Relaxed structures: amorphous SiO2/HfO2 with an oxide layer of 50% Pr and 50% Sr

Each slab has the added oxide between SiO2 below and HfO2 above. Learned potentials melted, quenched and relaxed it. DFT then relaxed only its middle, for up to 12 steps.

A slab (Hf24O106Pr4Si24Sr4), relaxed in r2SCAN:
162
Lattice="10.5 0 0 0 10.5 0 0 0 29" pbc="T T F"
O 5.676 0.878 5.051
O 5.989 3.707 5.183
O 4.788 8.552 5.267
O 7.83 5.786 5.459
O 5.156 6.067 5.814
Si 5.959 2.256 5.933
O -0.001 6.681 5.906
O 2.629 6.923 5.946
Si 5.198 10.013 5.87
Si 6.423 5.077 5.959
Si 4.192 7.309 6.173
O 2.158 2.069 6.328
O 1.403 4.589 6.323
Si 8.938 6.659 6.314
O 8.448 8.192 6.307
O 8.978 0.225 6.542
O 3.774 10.405 6.539
O 7.445 2.252 6.557
Si 1.363 6.176 6.646
O 10.113 2.678 6.849
O 6.44 9.789 6.891
O 4.737 2.256 7.033
Si 1.163 3.161 7.009
Si 3.377 1.341 7.123
Si 8.029 9.513 7.099
Si 8.837 1.728 7.154
O 6.666 4.734 7.553
O 8.926 6.031 7.824
O 4.245 7.67 7.771
O 1.363 6.406 8.274
O 6.693 7.176 8.394
Si 7.486 5.762 8.508
O 2.813 1.052 8.621
O 1.645 3.34 8.565
O 8.263 9.516 8.71
O 8.643 1.626 8.761
Si 5.213 7.354 9.011
Si 8.054 0.384 9.585
Si 2.414 2.338 9.592
O 4.799 5.869 9.634
Si 1.587 6.954 9.819
O 3.71 3.367 9.888
O 7.815 4.969 9.86
O 2.535 8.323 9.967
O 6.505 0.66 10.067
O 5.156 8.351 10.257
Si 3.807 4.87 10.436
O 2.379 5.696 10.583
O 0.213 7.227 10.682
O 8.962 0.293 10.886
O 1.689 1.823 10.866
Si 3.767 8.792 11.014
Si 8.19 4.868 11.443
O 4.291 10.366 11.386
Si 5.761 0.631 11.511
O 8.326 6.464 11.819
O 4.286 4.66 12.018
Si 9.718 7.296 12.03
O 9.403 4.035 12.055
O 6.808 4.35 12.108
O 5.414 2.082 12.186
O 3.368 8.152 12.398
O 9.099 8.761 12.393
Si 8.607 10.298 12.376
O 6.919 10.455 12.543
Sr 1.656 0.346 12.566
Si 5.479 3.662 12.668
Sr 1.848 5.209 13.183
O 9.546 0.657 13.329
O 10.454 6.752 13.324
O 1.935 2.768 13.561
Sr 5.091 7.07 13.618
Pr 9.807 2.808 14.068
O 5.468 3.781 14.244
O 3.019 0.563 14.729
Si 2.466 2.124 14.965
O 3.478 5.807 14.961
O 4.808 8.964 15.192
Sr 5.726 1.085 15.275
O 8.285 4.316 15.412
Pr 9.113 6.439 15.436
O 0.717 5.255 15.51
O 0.99 1.89 15.634
O 8.271 1.823 15.657
O 1.573 8.227 15.7
O 3.643 2.836 15.786
O 5.98 6.35 15.751
Hf 4.837 4.649 16.125
Hf 3.002 9.471 16.141
Hf 2.099 6.337 16.387
Si 7.893 3.147 16.48
O 7.935 8.238 16.497
Hf 5.956 8.169 16.735
O 6.285 3.001 16.902
O 5.685 10.217 17.32
O 3.275 4.944 17.407
O 3.608 7.938 17.351
Pr 0.372 2.232 17.724
O 9.506 6.118 17.707
O 8.799 3.391 17.849
O 2.376 10.349 17.918
O 9.508 0.177 18.091
O 5.801 5.044 18.144
O 1.571 6.503 18.435
Pr 9.227 8.296 18.566
O 2.38 2.758 18.755
O 5.978 8.052 18.758
Hf 5.861 3.033 19.049
Hf 2.615 8.08 19.203
O 7.119 1.449 19.303
Hf 2.532 4.786 19.306
Hf 9.106 5.008 19.298
Hf 5.839 10.214 19.292
O 4.591 1.417 19.373
Hf 2.565 0.927 19.617
Hf 5.879 6.251 19.69
Hf 8.978 0.827 19.785
O 0.491 4.302 19.809
O 3.824 6.586 19.831
O 7.924 6.587 19.773
O 0.525 1.316 19.894
O 0.825 8.819 19.927
O 4.326 3.999 20.038
O 7.452 3.955 20.021
O 3.987 9.453 19.992
O 7.787 9.572 19.985
O 2.388 0.002 21.612
O 5.888 0.006 21.612
O 9.381 0.007 21.613
O 2.389 5.252 21.611
O 5.887 5.255 21.61
O 9.38 5.256 21.611
O 2.393 2.726 21.803
O 5.893 2.729 21.808
O 9.392 2.73 21.809
O 2.394 7.977 21.804
O 5.894 7.979 21.809
O 9.391 7.981 21.809
Hf 0.643 3.843 22.095
Hf 4.143 3.844 22.095
Hf 7.641 3.846 22.098
Hf 0.643 9.093 22.096
Hf 4.144 9.093 22.097
Hf 7.641 9.096 22.1
Hf 2.393 1.257 23.195
Hf 5.893 1.258 23.198
Hf 9.392 1.26 23.198
Hf 2.393 6.506 23.194
Hf 5.893 6.506 23.197
Hf 9.392 6.509 23.197
O 0.645 2.405 23.622
O 4.141 2.405 23.622
O 7.644 2.408 23.624
O 0.639 5.214 23.563
O 4.142 5.213 23.567
O 7.638 5.216 23.57
O 0.645 7.654 23.621
O 4.142 7.655 23.622
O 7.644 7.658 23.624
O 0.639 10.464 23.565
O 4.143 10.463 23.568
O 7.638 10.467 23.572

A slab (Hf24O106Pr4Si24Sr4), relaxed in r2SCAN:
162
Lattice="10.5 0 0 0 10.5 0 0 0 29" pbc="T T F"
O 1.223 1.496 5.194
O 0.797 4.043 5.187
O 8.543 4.627 5.163
O 10.306 6.548 5.185
O 5.775 4.204 5.424
O 3.434 2.932 5.478
O 0.224 9.252 5.523
Si 10.056 5 5.667
Si 1.808 2.898 5.803
Si 1.114 0.074 5.975
Si 7.151 4.893 5.987
O 6.842 6.506 6.019
O 2.092 7.518 6.015
O 2.669 10.062 6.029
Si 0.482 7.724 6.067
O 4.549 8.046 6.325
Si 4.738 3.371 6.381
Si 3.081 8.616 6.663
Si 5.918 7.465 6.956
O 5.706 2.26 7.151
O 0.391 0.531 7.344
O 10.038 4.964 7.299
O 1.788 3.089 7.441
O 7.397 4.171 7.434
O 6.677 8.809 7.438
O 8.363 1.619 7.529
O 4.088 4.281 7.577
O 0.072 7.45 7.643
Si 7.131 2.637 7.918
Si 9.507 0.617 8.151
O 5.611 6.534 8.248
O 2.691 8.867 8.228
Si 2.647 4.184 8.313
O 1.87 5.605 8.302
Si 0.286 5.98 8.323
O 8.942 9.605 8.256
Si 7.537 9.067 8.784
O 4.601 0.004 9.161
O 6.545 2.124 9.407
O 7.715 7.618 9.485
Si 3.267 9.67 9.575
O 9.746 1.087 9.653
Si 6.513 6.519 9.658
O 2.708 3.701 9.813
O 10.333 6.014 9.854
O 7.003 10.093 9.875
Si 5.846 0.724 9.987
O 7.282 5.146 10.044
O 2.289 0.344 10.263
O 3.341 8.438 10.672
O 5.575 7.083 10.841
O 8.576 3.023 11.091
Si 9.531 1.712 11.152
Si 2.625 4.287 11.326
O 3.502 5.652 11.284
O 0.591 2.152 11.389
Si 7.914 4.492 11.436
O 5.43 0.841 11.515
Si 0.05 5.893 11.465
Si 4.098 7.185 11.519
Sr 0.374 9.379 11.529
Si 2.021 1.421 11.583
O 1.159 4.735 11.833
O 2.996 2.749 11.939
O 9.142 5.367 12.048
O 9.117 0.506 12.119
O 0.409 7.198 12.28
O 6.752 4.484 12.486
O 1.892 0.397 12.784
Pr 5.465 2.738 12.815
O 4.09 7.607 13.045
Sr 7.308 9.887 13.622
O 3.899 4.421 13.834
Sr 3.578 9.85 14.119
O 6.779 1.646 14.29
O 3.96 1.848 14.644
O 6.536 7.403 14.648
Pr 0.208 5.628 14.763
Si 3.637 3.398 15.066
Pr 4.475 6.419 15.149
O 9.931 3.634 15.275
O 2.128 7.011 15.342
Sr 0.734 1.597 15.492
O 8.605 8.952 15.465
O 5.626 9.961 15.49
O 2.216 3.74 15.726
O 8.736 6.274 15.71
Si 7.761 7.548 15.671
O 1.931 9.984 15.738
Hf 5.803 1.434 15.973
O 4.943 3.621 16.027
Hf 1.915 8.382 16.75
O 3.976 8.128 17.04
O 7.151 7.944 17.211
O 10.121 0.434 17.303
O 4.364 0.627 17.339
O 6.83 2.635 17.342
Pr 8.87 4.082 17.276
O 0.385 5.579 17.366
O 0.01 8.155 17.366
O 7.159 0.143 17.466
O 3.775 5.518 17.513
O 6.847 5.333 17.606
Hf 5.483 9.363 17.631
Hf 8.912 9.381 17.627
Hf 1.959 4.338 17.776
O 0.682 2.839 17.922
Hf 5.335 4.021 18.082
O 3.41 3.059 18.322
O 2.012 7.811 18.864
Hf 0.09 6.801 19.017
Hf 0.019 1.336 19.051
Hf 3.79 1.313 19.14
Hf 7.21 1.455 19.102
O 8.852 2.56 19.138
Hf 7.196 6.67 19.073
Hf 3.753 6.822 19.091
O 5.477 7.895 19.149
O 8.83 7.937 19.157
O 8.88 0.019 19.528
O 1.927 0.491 19.466
O 5.533 2.577 19.502
O 8.96 5.45 19.46
O 5.425 10.479 19.523
O 1.917 5.332 19.555
O 5.353 5.38 19.63
O 0.162 1.273 21.208
O 3.669 1.269 21.203
O 7.174 1.27 21.203
O 0.172 6.525 21.217
O 3.678 6.524 21.209
O 7.173 6.522 21.212
O 0.17 3.999 21.406
O 3.673 3.996 21.394
O 7.172 3.995 21.403
O 0.168 9.244 21.409
O 3.668 9.244 21.402
O 7.172 9.242 21.404
Hf 1.923 5.115 21.693
Hf 5.423 5.113 21.691
Hf 8.92 5.114 21.698
Hf 1.918 10.361 21.691
Hf 5.421 10.358 21.686
Hf 8.918 10.362 21.692
Hf 0.168 2.526 22.793
Hf 3.671 2.526 22.785
Hf 7.169 2.522 22.789
Hf 0.17 7.777 22.802
Hf 3.671 7.775 22.795
Hf 7.17 7.774 22.799
O 1.918 1.234 23.159
O 5.421 1.23 23.155
O 8.916 1.231 23.166
O 1.923 3.675 23.215
O 5.417 3.672 23.215
O 8.918 3.673 23.223
O 1.929 6.483 23.167
O 5.421 6.48 23.168
O 8.919 6.482 23.174
O 1.92 8.926 23.223
O 5.42 8.924 23.219
O 8.918 8.925 23.227

A slab (Hf24O106Pr4Si24Sr4), relaxed in r2SCAN:
162
Lattice="10.5 0 0 0 10.5 0 0 0 29" pbc="T T F"
O 4.267 8.167 5.098
O 4.216 2.88 5.226
O 5.078 5.465 5.152
O 3.462 0.288 5.341
O 9.48 2.924 5.538
O 1.594 2.156 5.62
O 6.843 3.628 5.591
O 1.657 8.867 5.737
Si 5.203 6.975 5.777
Si 3.259 9.254 5.848
Si 3.172 1.799 5.897
Si 5.261 3.991 5.852
O 6.788 7.422 5.88
O 10.28 0.239 5.973
O 8.656 5.58 6.061
O 9.494 8.159 6.109
Si 0.085 1.847 6.17
Si 8.335 3.964 6.165
Si 8.275 7.118 6.541
Si 0.212 9.227 6.461
O 4.516 6.729 7.217
O 3.715 9.208 7.419
O 3.427 1.845 7.508
O 4.916 3.97 7.464
O 8.313 3.641 7.746
O 0.013 2.103 7.771
O 0.502 9.185 8.079
O 8.092 7.309 8.162
Si 3.869 7.798 8.217
Si 4.4 2.756 8.437
Si 9.313 2.744 8.639
O 2.362 7.375 8.645
O 5.733 1.923 8.832
O 0.132 6.477 9.111
Si 0.926 7.906 9.066
O 8.359 1.691 9.414
O 3.594 3.27 9.695
O 9.987 3.869 9.669
Si 8.145 7.51 9.747
O 4.51 7.95 9.694
O 9.12 8.793 9.928
Si 6.869 2.046 9.991
Si 10.002 5.409 10.196
O 8.53 6.067 10.407
O 6.837 7.998 10.508
O 6.921 3.551 10.555
O 0.997 8.532 10.586
O 5.558 5.718 10.768
Si 5.431 7.316 10.879
O 6.442 1.061 11.166
Si 10.038 9.127 11.222
Si 3.302 3.575 11.26
O 2.681 5.071 11.289
Pr 2.257 0.063 11.631
Si 6.107 4.45 11.637
O 10.436 0.083 11.657
O 0.203 5.532 11.67
O 2.383 2.402 11.844
O 4.73 3.615 12.069
Si 1.688 5.767 12.376
O 5.035 7.714 12.387
O 9.365 8.2 12.389
O 4.493 10.364 12.496
Si 6.051 0.391 12.571
O 7.246 9.802 12.768
O 2.093 7.256 12.859
O 6.888 4.701 12.987
Si 8.215 8.697 13.446
O 2.048 0.157 13.844
O 1.771 4.998 13.797
O 7.242 7.385 13.794
O 5.921 1.27 13.917
Si 5.584 7.603 13.938
Sr 1.373 2.61 14.158
Sr 8.736 5.427 14.341
Hf 3.984 0.081 14.582
O 4.699 6.466 14.684
O 8.938 9.211 14.744
Sr 5.474 3.609 14.755
O 5.489 8.988 14.787
Hf 2.535 6.847 14.873
O 9.955 1.385 15.216
O 3.431 2.046 15.234
O 2.969 8.79 15.481
O 7.884 3.223 15.598
O 0.656 7.125 15.561
Pr 0.585 9.678 15.716
Sr 7.441 0.369 15.762
O 10.374 3.891 15.827
Si 9.331 2.62 16.06
O 4.915 0.447 16.356
O 2.486 5.534 16.47
O 8.94 6.155 16.802
Hf 0.393 5.53 16.965
Hf 3.727 1.904 17.27
O 4.845 3.636 17.259
Pr 4.754 8.901 17.416
O 9.352 9.412 17.415
O 2.123 0.504 17.479
O 9.056 2.025 17.553
O 6.779 7.587 17.88
O 2.358 3.461 18.044
O 7.167 0.182 18.132
Hf 3.639 5.1 18.166
Hf 8.807 7.623 18.185
O 3.3 7.232 18.268
O 0.286 6.973 18.441
O 10.236 4.355 18.657
Pr 7.92 3.808 18.79
O 4.481 0.762 18.857
Hf 9.238 0.271 19.009
O 5.282 5.421 19.323
O 0.493 9.452 19.419
Hf 1.98 0.329 19.516
O 0.285 1.623 19.57
Hf 1.798 7.541 19.59
Hf 1.214 3.443 19.686
Hf 6.178 0.233 19.759
O 8.101 6.081 19.768
Hf 6.263 7.026 19.761
O 5.485 8.883 19.763
O 2.404 5.444 19.91
O 8.266 9.189 20.025
O 7.963 1.813 20.053
O 2.918 9.122 20.142
O 2.753 2.125 20.19
O 1.617 0.322 21.731
O 6.867 0.319 21.732
O 1.617 3.82 21.733
O 6.865 3.821 21.733
O 1.617 7.321 21.73
O 6.867 7.317 21.73
O 4.145 0.322 21.932
O 9.397 0.318 21.931
O 4.145 3.824 21.931
O 9.395 3.816 21.932
O 4.146 7.322 21.929
O 9.396 7.319 21.929
Hf 3.034 2.072 22.216
Hf 8.284 2.067 22.217
Hf 3.034 5.573 22.216
Hf 8.284 5.568 22.215
Hf 3.034 9.07 22.216
Hf 8.285 9.069 22.216
Hf 0.373 0.317 23.319
Hf 5.62 0.32 23.318
Hf 0.371 3.816 23.318
Hf 5.619 3.821 23.319
Hf 0.37 7.317 23.317
Hf 5.622 7.319 23.317
O 1.668 2.068 23.689
O 4.474 2.073 23.744
O 6.915 2.069 23.688
O 9.727 2.066 23.743
O 1.668 5.571 23.689
O 4.477 5.574 23.743
O 6.919 5.572 23.69
O 9.728 5.567 23.741
O 1.668 9.069 23.689
O 4.476 9.07 23.743
O 6.917 9.072 23.687
O 9.727 9.067 23.742

A slab (Hf24O106Pr4Si24Sr4), relaxed in r2SCAN:
162
Lattice="10.5 0 0 0 10.5 0 0 0 29" pbc="T T F"
O 6.141 0.869 5.061
O 5.346 5.989 5.24
O 4.824 8.987 5.182
O 8.602 1.873 5.348
O 6.362 3.542 5.288
O 3.577 0.885 5.682
Si 7.016 2.098 5.688
Si 4.957 0.007 5.789
O 0.947 1.643 5.822
O 10.083 3.88 5.811
Si 5.143 7.518 5.849
O 1.465 5.712 5.916
O 9.335 6.486 5.872
Si 9.977 2.309 6.157
Si 5.979 4.816 6.218
O 6.708 7.78 6.33
Si 10.425 5.354 6.368
Si 2.174 0.802 6.502
O 1.809 9.721 6.474
Si 7.979 6.825 6.748
O 3.753 7.246 6.713
O 7.331 5.355 6.937
Si 2.366 6.455 7.067
O 6.782 2.084 7.301
O 5.356 10.391 7.387
O 5.014 4.557 7.498
O 1.222 7.476 7.612
O 9.706 1.882 7.704
Si 1.21 9.049 7.822
O 10.347 5.186 7.983
O 2.41 1.189 8.098
O 8.545 7.534 8.068
O 10.334 9.829 8.097
Si 6.513 0.741 8.158
O 2.702 5.34 8.194
O 7.905 10.429 8.177
Si 9.359 0.531 8.538
Si 4.13 4.897 8.815
O 2.219 9.303 9.024
Si 2.582 0.298 9.442
O 6.121 1.424 9.569
Si 10.238 5.012 9.578
O 4.59 6.254 9.617
Si 8.828 7.439 9.667
O 4.045 3.784 10.013
O 8.877 5.836 10.028
O 4.045 0.078 10.055
O 9.538 0.603 10.148
O 10.332 3.516 10.174
O 10.301 7.969 10.162
O 1.011 5.72 10.296
O 7.677 8.282 10.438
O 1.615 0.925 10.53
Si 5.244 0.842 10.776
Si 4.06 7.125 10.878
O 2.522 7.706 10.872
Si 0.955 7.158 11.03
O 5.138 8.309 11.08
Si 0.215 0.525 11.317
Si 3.663 3.344 11.546
Si 6.603 8.834 11.509
O 6.286 10.436 11.611
Si 0.412 3.305 11.711
O 2.074 3.336 11.742
O 4.477 1.888 11.769
O 10.442 1.849 12.228
O 0.495 9.795 12.248
O 4.089 6.378 12.281
O 0.685 7.031 12.606
O 10.248 4.358 12.683
O 4.282 3.961 12.925
O 7.142 8.465 12.968
Sr 2.313 8.7 13.319
Hf 4.663 5.687 14.024
Pr 10.033 5.832 14.238
O 6.505 6.328 14.215
Si 7.041 7.847 14.462
Pr 4.167 2.137 14.597
O 3.484 6.97 14.938
O 3.509 10.295 14.908
O 8.575 7.728 15.026
O 1.942 2.387 15.303
O 6.15 8.78 15.403
O 4.833 4.257 15.535
O 0.95 8.37 15.542
O 5.906 1.091 15.673
O 9.69 3.664 15.671
Sr 8.306 1.635 15.919
O 1.234 5.514 15.86
Pr 1.609 0.251 16.291
Hf 4.919 10.022 16.376
Hf 0.906 3.608 16.458
Hf 2.328 7.127 16.543
Hf 9.594 8.351 16.677
O 9.788 10.277 16.697
O 3.595 1.067 17.233
O 6.041 6.703 17.209
Hf 5.092 4.913 17.387
O 3.366 8.708 17.402
O 8.927 6.305 17.511
O 0.589 1.98 17.768
O 3.477 5.932 17.785
O 0.628 7.671 17.981
O 7.61 1.96 18.145
O 8.095 8.738 18.151
O 4.368 3.368 18.473
O 1.117 4.487 18.527
O 5.324 10.139 18.574
Hf 7.214 6.941 18.689
O 6.631 4.879 18.914
Hf 10.242 6.029 18.896
Hf 4.042 1.432 19.106
Hf 3.914 8.538 19.438
Hf 0.385 2.822 19.532
O 9.316 4.233 19.547
Pr 7.402 10.494 19.523
Hf 7.526 3.256 19.576
Sr 0.642 9.516 19.678
O 2.898 10.219 19.68
Sr 3.143 4.818 19.937
O 5.721 7.552 19.998
O 2.287 2.265 20.099
O 9.205 7.115 20.14
O 2.439 7.335 20.117
O 9.284 1.673 20.174
O 5.903 1.871 20.173
O 0.55 3.375 21.782
O 4.043 3.377 21.78
O 7.551 3.374 21.779
O 0.549 8.624 21.777
O 4.044 8.627 21.777
O 7.551 8.625 21.774
O 0.553 0.848 21.972
O 7.553 0.85 21.973
O 4.051 0.852 21.971
O 0.554 6.097 21.973
O 4.051 6.101 21.972
O 7.553 6.099 21.966
Hf 2.301 1.969 22.265
Hf 5.803 1.967 22.263
Hf 9.304 1.966 22.264
Hf 2.302 7.218 22.263
Hf 5.804 7.216 22.258
Hf 9.304 7.216 22.26
Hf 0.553 4.631 23.366
Hf 4.052 4.634 23.363
Hf 7.554 4.633 23.36
Hf 0.552 9.88 23.362
Hf 4.051 9.883 23.361
Hf 7.553 9.879 23.36
O 2.301 3.341 23.736
O 5.801 3.342 23.731
O 9.303 3.339 23.735
O 2.3 8.591 23.733
O 5.802 8.59 23.726
O 9.301 8.588 23.729
O 2.303 0.533 23.791
O 5.802 0.531 23.79
O 9.303 0.529 23.791
O 2.304 5.784 23.793
O 5.805 5.782 23.787
O 9.301 5.782 23.789

A slab (Hf24O106Pr4Si24Sr4), relaxed in r2SCAN:
162
Lattice="10.5 0 0 0 10.5 0 0 0 29" pbc="T T F"
O 1.266 4.502 5.143
O 9.204 5.132 5.32
O 0.423 7.21 5.252
O 2.024 1.841 5.469
O 6.231 4.824 5.508
O 1.295 9.807 5.536
O 7.524 7.031 5.577
Si 0.225 5.643 5.708
O 9.134 9.117 5.691
O 6.347 9.361 5.658
O 3.734 3.728 5.852
Si 7.704 5.474 5.915
Si 2.143 3.384 5.972
Si 0.193 8.676 5.976
Si 7.675 8.526 6.138
O 3.873 10.435 6.06
Si 2.305 0.413 6.202
Si 4.957 4.532 6.537
Si 5.14 9.681 6.733
O 4.251 5.845 7.175
O 0.579 5.734 7.301
O 1.551 3.405 7.514
O 7.866 5.01 7.463
O 4.654 8.32 7.472
O 0.396 8.59 7.568
O 2.048 0.667 7.786
O 5.615 3.677 7.753
O 7.579 8.41 7.764
O 5.914 10.472 7.935
O 7.849 2.363 8.202
Si 7.139 3.821 8.282
Si 4.088 7.032 8.262
Si 1.022 4.642 8.426
O 2.556 7.418 8.613
Si 7.001 9.549 8.758
Si 1.189 8.236 8.916
O 10.181 4.506 9.349
O 8.225 10.47 9.266
Si 2.166 0.508 9.401
Si 7.91 1.518 9.638
O 1.873 5.226 9.641
O 4.823 6.722 9.663
O 3.758 0.459 9.844
O 1.522 9.559 9.779
O 7.273 4.222 9.868
O 0.245 7.318 9.9
O 6.139 9.021 9.989
O 1.242 1.597 10.164
O 6.371 1.462 10.402
Si 0.303 5.693 10.429
O 7.324 6.817 10.362
Si 5.914 7.524 10.518
O 9.052 1.945 10.744
Si 4.858 0.915 10.962
Si 7.761 5.366 10.966
O 9.305 5.663 11.272
Si 0.16 1.746 11.411
O 4.073 2.095 11.718
O 1.074 5.838 11.895
O 0.493 3.204 12.114
O 5.521 7.76 12.075
Sr 9.79 8.466 12.13
O 5.193 10.365 12.179
O 6.993 4.995 12.318
O 0.158 0.484 12.385
Sr 7.229 2.604 12.594
O 2.973 4.255 12.623
Si 1.345 4.494 12.732
O 7.663 9.46 12.746
Si 6.108 9.159 12.835
Si 3.665 2.851 13.113
O 5.131 3.183 13.709
Sr 5.146 5.844 13.723
O 2.554 2.151 14.08
O 0.963 4.814 14.261
O 9.592 7.733 14.444
O 5.793 8.763 14.375
O 7.782 2.48 14.839
Pr 1.738 0.034 15.093
O 3.057 8.583 15.463
Pr 8.249 9.252 15.512
O 3.554 4.406 15.558
O 6.778 5.547 15.6
Pr 9.181 5.724 15.57
O 9.801 0.715 15.739
O 10.083 3.36 15.712
Hf 1.751 3.589 15.746
Si 9.005 2.188 15.82
Pr 5.715 3.359 15.942
O 3.713 0.59 16.03
Hf 4.794 9.37 16.067
O 6.494 0.213 16.201
O 1.582 1.863 16.897
Sr 3.231 6.361 17.124
O 8.265 7.54 17.164
O 5.309 7.733 17.289
O 8.438 2.11 17.392
O 1.425 4.73 17.371
O 5.17 4.876 17.736
O 8.334 4.855 17.654
O 1.429 10.04 17.659
O 5.033 2.14 17.848
Hf 6.785 6.186 17.823
O 8.587 10.117 17.874
Hf 10.308 0.857 18.009
Hf 3.226 0.992 18.05
O 4.874 10.127 18.061
Hf 6.739 0.835 18.163
O 10.393 2.525 19.072
O 3.197 7.81 19.11
O 10.38 7.762 19.121
O 3.003 2.603 19.19
Hf 8.559 3.706 19.247
Hf 8.615 8.622 19.242
Hf 4.958 3.676 19.319
Hf 1.454 4.003 19.279
Hf 5.051 8.623 19.349
O 6.893 2.457 19.421
O 6.82 7.574 19.404
Hf 1.512 8.862 19.368
O 6.753 4.982 19.73
O 10.206 4.937 19.815
O 3.25 5.001 19.757
O 6.742 10.109 19.763
O 10.294 10.291 19.751
O 3.069 10.36 19.785
O 1.49 3.826 21.405
O 4.994 3.817 21.409
O 8.49 3.821 21.406
O 1.485 9.072 21.405
O 4.991 9.068 21.411
O 8.482 9.071 21.409
O 1.49 1.096 21.607
O 4.991 1.093 21.614
O 8.488 1.096 21.609
O 1.488 6.348 21.591
O 4.987 6.342 21.599
O 8.485 6.346 21.595
Hf 3.236 5.229 21.889
Hf 6.737 5.227 21.889
Hf 10.237 5.231 21.884
Hf 3.238 10.482 21.901
Hf 6.739 10.479 21.902
Hf 10.237 10.482 21.895
Hf 1.49 2.568 22.991
Hf 4.992 2.564 22.996
Hf 8.492 2.567 22.993
Hf 1.486 7.812 22.985
Hf 4.988 7.809 22.989
Hf 8.486 7.81 22.988
O 3.24 1.416 23.428
O 6.742 1.414 23.43
O 10.241 1.416 23.422
O 3.237 3.855 23.361
O 6.742 3.854 23.364
O 10.239 3.857 23.357
O 3.235 6.66 23.415
O 6.737 6.658 23.416
O 10.238 6.66 23.411
O 3.233 9.1 23.363
O 6.736 9.098 23.369
O 10.233 9.101 23.36

A slab (Hf24O106Pr4Si24Sr4), relaxed in r2SCAN:
162
Lattice="10.5 0 0 0 10.5 0 0 0 29" pbc="T T F"
O 4.432 2.27 5.01
O 1.666 3.479 5.127
O 6.175 0.134 5.295
O 7.003 2.709 5.428
O 9.395 3.806 5.354
Si 5.783 1.675 5.737
Si 3.135 2.977 5.743
O 8.606 9.774 5.679
O 7.207 5.324 5.97
O 6.801 7.912 5.952
O 0.163 8.031 6.002
Si 0.353 3.848 6.078
Si 7.929 3.869 6.081
Si 7.053 9.508 6.122
O 0.58 0.2 6.235
O 3.737 4.37 6.308
Si 10.016 9.482 6.418
O 2.503 6.864 6.455
O 2.725 1.775 6.748
O 0.433 5.36 6.695
Si 6.63 6.561 6.857
Si 0.928 6.899 6.908
Si 3.577 5.791 7.054
O 5.041 6.431 7.146
Si 1.262 1.297 7.238
O 0.365 2.667 7.225
O 5.627 1.62 7.372
O 8.175 3.65 7.667
O 6.676 9.743 7.694
O 9.646 9.429 7.987
O 7.392 6.573 8.302
Si 6.426 0.661 8.429
O 2.892 5.455 8.485
O 0.65 7.372 8.463
O 1.536 0.612 8.667
O 7.923 1.244 8.692
Si 8.327 2.785 9.016
Si 10.204 8.503 9.2
O 9.842 2.688 9.548
O 5.548 0.311 9.716
O 4.813 4.239 9.663
Si 8.079 6.487 9.742
Si 3.22 4.599 9.819
O 2.007 3.484 9.87
O 9.271 5.406 10.006
O 8.881 7.902 9.976
O 7.279 3.419 10.093
Si 1.593 0.149 10.211
O 0.578 9.361 10.291
Si 0.617 2.888 10.497
Si 6.139 4.456 10.604
O 6.779 5.993 10.649
O 3.087 10.293 10.667
Si 4.645 0.218 11.078
O 1.005 1.413 11.118
O 3.204 5.349 11.257
O 4.539 1.803 11.5
Si 9.972 5.424 11.503
O 0.849 6.373 11.504
O 0.039 3.862 11.677
O 5.694 4.124 12.12
O 5.243 9.809 12.231
Si 2.18 5.888 12.383
O 9.05 6.188 12.536
Si 5.261 2.64 12.671
O 2.757 7.3 13.027
O 6.668 1.931 13.134
Sr 6.624 7.962 13.16
O 1.588 4.97 13.543
O 8.794 8.959 13.641
Pr 0.072 7.646 13.683
O 4.344 2.698 13.958
O 8.405 3.899 13.964
Sr 0.552 2.426 14.051
Si 7.663 2.513 14.303
O 8.81 1.403 14.451
Si 3.337 7.488 14.608
O 0.584 0.066 14.794
O 4.677 8.335 14.798
Sr 4.986 0.361 14.981
O 3.502 5.989 15.125
Hf 8.866 10.07 15.22
O 6.79 5.927 15.333
O 9.943 6.213 15.339
O 2.029 8.144 15.354
O 7.008 9.592 15.627
O 6.817 2.752 15.675
Pr 4.886 4.251 15.677
Hf 8.5 4.939 15.708
O 2.674 3.164 16.032
Pr 1.453 5.114 16.025
O 10.067 3.517 16.106
Hf 1.489 9.883 16.407
O 9.956 8.946 16.533
O 3.233 0.294 16.808
Pr 6.354 7.645 16.933
O 4.819 2.516 17.47
O 4.848 5.942 17.547
O 0.761 1.074 17.613
O 8.061 4.048 17.66
O 8.397 6.681 17.727
O 8.214 1.289 17.812
Hf 2.807 2.267 17.821
Hf 9.826 2.77 18.024
O 1.004 6.279 17.965
O 1.191 3.538 18.124
Hf 6.609 2.597 18.206
Hf 10.137 7.741 18.228
O 1.48 9.029 18.362
O 6.543 9.342 18.656
O 3.205 3.971 19.223
Hf 7.921 -0.001 19.393
Hf 4.639 5.393 19.424
Hf 8.076 5.418 19.385
O 9.605 9.357 19.363
Sr 4.232 9.62 19.39
Hf 0.815 0.117 19.457
O 6.331 4.116 19.468
O 9.783 4.188 19.506
Hf 1.336 5.051 19.497
O 2.642 1.087 19.674
O 6.449 1.399 19.832
O 9.819 1.445 19.87
O 2.894 6.505 19.938
O 6.356 6.634 19.886
O 9.769 6.689 19.947
O 1.067 0.16 21.541
O 4.569 0.164 21.541
O 8.075 0.16 21.542
O 1.066 5.41 21.542
O 4.565 5.412 21.54
O 8.075 5.411 21.542
O 1.067 2.688 21.737
O 4.564 2.691 21.734
O 8.064 2.688 21.739
O 1.063 7.938 21.741
O 4.563 7.939 21.738
O 8.061 7.937 21.74
Hf 2.815 1.576 22.025
Hf 6.313 1.578 22.026
Hf 9.816 1.575 22.025
Hf 2.812 6.827 22.026
Hf 6.312 6.827 22.028
Hf 9.813 6.825 22.028
Hf 1.067 4.161 23.126
Hf 4.564 4.162 23.125
Hf 8.067 4.162 23.126
Hf 1.064 9.412 23.127
Hf 4.564 9.413 23.126
Hf 8.065 9.411 23.127
O 2.814 0.207 23.497
O 6.316 0.207 23.496
O 9.816 0.205 23.499
O 9.816 3.015 23.549
O 2.814 5.458 23.499
O 6.315 5.456 23.497
O 9.817 5.456 23.501
O 2.816 3.016 23.551
O 6.312 3.017 23.55
O 2.815 8.267 23.552
O 6.31 8.265 23.554
O 9.812 8.265 23.551
